Relaxed surfaces of NiPt2Hf3 (Cmcm)

Miller indices refer to the conventional cell with roughly a = 3.3 Å, b = 30.3 Å, c = 4.2 Å. A slab's termination, or an adsorbate's site, needn't be the most stable one. Unless it was free, the lattice is the bulk crystal's, which may come from another functional.

A (010) slab (6 Hf, 2 Ni and 4 Pt atoms), relaxed in r2SCAN with the first 4 atoms held:
12
Lattice="3.3329 0 0 0 4.2373 0 0 0 27.996" pbc="T T F"
Hf 1.666 3.178 12.262
Pt 0 1.059 12.829
Pt 0 3.178 14.739
Hf 1.666 1.059 15.264
Hf 0 3.178 7.616
Ni 1.666 1.059 8.04
Ni 1.666 3.178 9.57
Hf 0 1.059 10.091
Hf 0 3.178 17.508
Pt 1.666 1.059 18.036
Pt 1.666 3.178 19.954
Hf 0 1.059 20.358

A (010) slab (6 Hf, 2 Ni and 4 Pt atoms), relaxed in r2SCAN with the first 4 atoms held:
12
Lattice="3.3329 0 0 0 4.2373 0 0 0 28.2518" pbc="T T F"
Ni 1.666 3.178 12.326
Hf 0 1.059 12.829
Hf 1.666 3.178 14.995
Pt 0 1.059 15.562
Pt 0 3.178 7.59
Hf 1.666 1.059 8.16
Hf 0 3.178 10.225
Ni 1.666 1.059 10.703
Pt 0 3.178 17.492
Hf 1.666 1.059 17.987
Hf 0 3.178 20.165
Pt 1.666 1.059 20.623

A (131) slab (30 Hf, 10 Ni and 20 Pt atoms), relaxed in r2SCAN:
60
Lattice="5.391 0 0 -2.3003 15.6634 0 0 0 26.0125" pbc="T T F"
Pt -0.538 8.501 7.614
Hf 2.164 9.033 7.629
Pt 0.436 13.858 7.677
Hf 3.127 14.467 7.736
Hf 1.063 3.632 7.841
Ni 3.766 3.167 7.87
Pt 1.145 6.302 8.192
Hf -0.522 11.163 8.225
Pt 2.205 11.672 8.154
Hf 3.8 5.779 8.267
Hf 2.687 0.796 8.434
Ni 0.017 1.289 8.518
Pt 2.656 7.932 9.978
Pt -1.661 13.231 9.981
Ni 1.622 2.6 10.1
Hf -0.025 8.384 10.195
Hf 1.044 13.743 10.248
Hf 4.32 3.088 10.285
Hf 2.571 10.593 10.634
Hf 1.547 5.227 10.668
Hf 0.58 0.19 10.811
Ni 3.262 0.678 10.947
Pt 4.237 5.759 10.913
Pt -0.116 11.036 10.886
Ni 4.951 1.929 12.61
Hf 2.256 2.439 12.714
Pt 0.562 7.218 12.664
Hf 3.248 7.784 12.71
Pt 1.555 12.54 12.667
Hf -1.136 13.114 12.709
Hf -0.373 4.521 13.304
Pt 2.326 5.095 13.346
Hf 0.633 9.851 13.302
Pt 3.32 10.417 13.348
Hf 1.625 15.195 13.299
Ni 1.23 0.042 13.402
Ni 2.919 1.294 15.065
Pt 3.997 6.599 15.126
Pt -0.355 11.876 15.099
Hf 0.211 1.782 15.201
Hf 2.335 12.408 15.344
Hf 1.31 7.041 15.378
Hf -0.439 14.547 15.728
Hf 2.837 3.892 15.764
Hf 3.906 9.251 15.818
Ni 2.259 15.035 15.913
Pt 0.151 4.404 16.031
Pt 1.225 9.703 16.035
Ni 0.774 0.683 17.495
Hf 3.495 1.175 17.578
Hf 0.082 11.856 17.745
Hf 4.404 6.472 17.787
Pt 2.736 11.333 17.82
Pt 1.676 5.963 17.858
Ni 0.115 14.468 18.142
Hf 2.818 14.003 18.171
Hf 0.754 3.168 18.277
Pt 3.446 3.777 18.335
Hf 1.718 8.602 18.384
Pt -0.972 9.134 18.399

A (111) slab (24 Hf, 8 Ni and 16 Pt atoms), relaxed in r2SCAN:
48
Lattice="5.391 0 0 1.0303 15.219 0 0 0 24.8286" pbc="T T F"
Pt 5.019 11.521 7.634
Hf 2.327 12.059 7.732
Hf 4.92 14.183 7.992
Ni 2.236 14.57 8.166
Pt 4.045 6.26 8.379
Hf 1.368 6.755 8.412
Pt 1.37 9.44 8.544
Hf 4.026 8.978 8.636
Hf 0.205 1.477 9.343
Ni 2.911 0.965 9.375
Hf 2.959 3.651 9.41
Pt 0.311 4.195 9.357
Pt 2.818 11.233 10.202
Hf 5.522 11.781 10.206
Ni 5.594 14.435 10.417
Hf 2.895 13.931 10.491
Pt 1.81 6.019 10.942
Hf 4.513 6.527 10.947
Hf 1.761 8.715 11.151
Pt 4.469 9.239 11.299
Ni 0.831 0.759 11.769
Hf 3.559 1.284 11.86
Hf 0.83 3.437 11.922
Pt 3.52 4.027 12.039
Pt 0.841 10.967 12.789
Hf 3.531 11.556 12.907
Hf 6.193 13.709 12.969
Ni 3.529 14.234 13.06
Pt 5.283 5.755 13.53
Hf 2.6 6.278 13.677
Hf 5.239 8.467 13.882
Pt 2.55 8.974 13.886
Hf 1.466 1.062 14.338
Ni 4.158 0.558 14.412
Hf 4.23 3.213 14.623
Pt 1.543 3.76 14.626
Hf 1.401 11.343 15.419
Pt 4.05 10.798 15.472
Hf 4.156 13.517 15.485
Ni 1.449 14.028 15.453
Hf 5.726 6.016 16.192
Pt 2.991 5.553 16.284
Hf 2.992 8.238 16.416
Pt 5.706 8.734 16.449
Ni 2.124 0.424 16.662
Hf 4.831 0.81 16.837
Hf 2.034 2.935 17.096
Pt 4.733 3.472 17.195

A (101) slab (48 Hf, 16 Ni and 32 Pt atoms), relaxed in r2SCAN:
96
Lattice="5.391 0 0 0 30.325 0 0 0 24.1688" pbc="T T F"
Pt 1.951 5.998 7.551
Hf 4.665 6.477 7.588
Hf 1.97 8.686 7.588
Pt 4.647 9.165 7.551
Pt 4.665 19.137 7.569
Pt 1.969 26.351 7.569
Hf 4.539 16.446 7.741
Hf 1.979 18.594 7.666
Hf 4.675 26.893 7.666
Hf 1.843 29.041 7.741
Ni 1.858 16.052 7.885
Ni 4.554 29.435 7.885
Pt 3.616 4.033 8.703
Pt 0.921 11.13 8.703
Pt 0.998 21.143 8.68
Pt 3.693 24.344 8.68
Hf 0.879 3.494 8.821
Hf 3.575 11.668 8.821
Hf 3.656 21.614 8.765
Hf 0.961 23.874 8.765
Hf 3.526 1.322 8.896
Hf 0.83 13.84 8.896
Ni 0.848 0.82 8.969
Ni 3.543 14.342 8.969
Hf 2.385 6.46 10.111
Hf 5.08 8.703 10.111
Ni 5.193 16.003 10.146
Hf 5.135 18.674 10.112
Hf 2.44 26.813 10.112
Ni 2.498 29.485 10.146
Pt 5.078 5.989 10.168
Pt 2.382 9.174 10.168
Pt 2.431 19.209 10.196
Pt 5.127 26.279 10.196
Hf 2.503 16.497 10.253
Hf 5.198 28.991 10.253
Hf 4.103 3.49 11.321
Hf 1.408 11.672 11.321
Hf 1.422 21.668 11.313
Hf 4.117 23.82 11.313
Ni 4.148 0.81 11.377
Hf 1.481 1.344 11.424
Pt 1.399 4.091 11.422
Pt 4.095 11.072 11.422
Hf 4.177 13.819 11.424
Ni 1.453 14.353 11.377
Pt 4.124 21.1 11.411
Pt 1.429 24.387 11.411
Hf 0.424 16.506 12.744
Pt 0.506 19.253 12.747
Pt 3.201 26.234 12.747
Hf 3.119 28.981 12.744
Pt 3.172 5.938 12.758
Pt 0.476 9.225 12.758
Ni 3.148 15.972 12.791
Hf 3.193 18.653 12.848
Hf 0.497 26.835 12.848
Ni 0.452 29.515 12.791
Hf 0.483 6.505 12.855
Hf 3.179 8.657 12.855
Hf 4.793 1.334 13.916
Hf 2.098 13.828 13.916
Ni 2.103 0.84 14.023
Pt 4.865 4.046 13.973
Pt 2.169 11.116 13.973
Ni 4.798 14.322 14.023
Pt 2.218 21.151 14.001
Pt 4.914 24.336 14.001
Hf 2.161 3.512 14.056
Hf 4.856 11.651 14.056
Hf 4.911 21.622 14.058
Hf 2.216 23.865 14.058
Ni 1.057 15.983 15.2
Ni 3.753 29.505 15.2
Hf 3.77 16.485 15.273
Hf 1.026 18.657 15.348
Hf 3.722 26.831 15.348
Hf 1.075 29.003 15.273
Hf 3.64 6.451 15.404
Hf 0.944 8.711 15.404
Pt 0.907 5.981 15.489
Pt 3.603 9.182 15.489
Pt 3.68 19.195 15.466
Pt 0.984 26.292 15.466
Ni 0.047 0.89 16.284
Ni 2.742 14.273 16.284
Hf 2.757 1.284 16.427
Hf 0.062 13.879 16.427
Hf 5.317 3.432 16.503
Hf 2.621 11.731 16.503
Pt 2.631 3.974 16.6
Pt 5.327 11.188 16.6
Pt 5.345 21.16 16.618
Hf 2.631 21.639 16.581
Hf 5.326 23.848 16.581
Pt 2.649 24.327 16.618
